Sr2AsF (R-3m)

Sr2AsF was derived from Sr2AsCl (R-3m; itself a constructed crystal) by replacing Cl by F.

Our DFT code relaxed the cell in HSE06, with our DFT code's soft PAW datasets, plane waves to 420 eV, Gaussian smearing of 0.02 eV, and energies, forces and stresses corrected to twice the k-points along each axis by r2SCAN's change. That geometry also served for GLLB-SC (GPAW). A copy was also relaxed with r2SCAN (our DFT code) and the machine-learned potential SevenNet-l3i5.

Computing times, on virtual CPUs of a shared Intel Xeon server
Method | k-points | One run
HSE06 (our DFT code) | 5×5×5 | 88 s on 1 CPU
r2SCAN (our DFT code) | 8×8×8 | 69 s on 1 CPU
GLLB-SC (GPAW) | 8×8×8 | not given
HISS (our DFT code) | 4×4×4 | 64 s on 1 CPU
SevenNet-l3i5 | n/a | under 1 s on 1 CPU
One run is the wall time to compute the 4-atom cell from scratch, at fixed geometry with those k-points, plus any analysis of its bands, orbitals and charges, which differs between methods. Semilocal runs correct the energies, forces and stresses of HSE06 (our DFT code) and HISS (our DFT code) for a coarse k-mesh, and a single run's time leaves them out.

A machine-learned potential finds that this structure, once disturbed, distorts and gains at least 119 meV per atom.

Property | Method and value
Band gap (eV) | HSE06 gives 1.73, r2SCAN gives 1.59, GLLB-SC gives 2.93
Formation energy (eV/atom) | HSE06 gives −2.096, r2SCAN gives −2.223, SevenNet-l3i5 gives −2.017
Volume per atom (Å³) | HSE06 gives 26.36, r2SCAN gives 25.78, SevenNet-l3i5 gives 26.85
Harmonic-mean electron mass (m_e) | HSE06 gives 0.302, r2SCAN gives 0.326, GLLB-SC gives 0.372
Highest TO phonon at Γ (cm⁻¹) | SevenNet-l3i5 gives 186

In HSE06 the gap is direct. LDA in the program VASP disagrees on the band gap, giving 0.82 eV.

At 0 K, HSE06 finds it unstable against strain.

The crystal is trigonal (R-3m). Its primitive cell in JSON:
{"lattice_angstrom": [[-2.2024, 3.8147, 0.0], [2.2024, 3.8147, 0.0], [-2.2024, -1.2716, -6.2754]], "species": ["F", "As", "Sr", "Sr"], "fractional": [[0.5, 0.0, 0.5], [0.0, 0.0, 0.0], [0.2477, 0.5046, 0.2569], [0.7523, 0.4954, 0.7431]]}

Sr has 3 As at 3.01 and 3 F at 2.97 Å.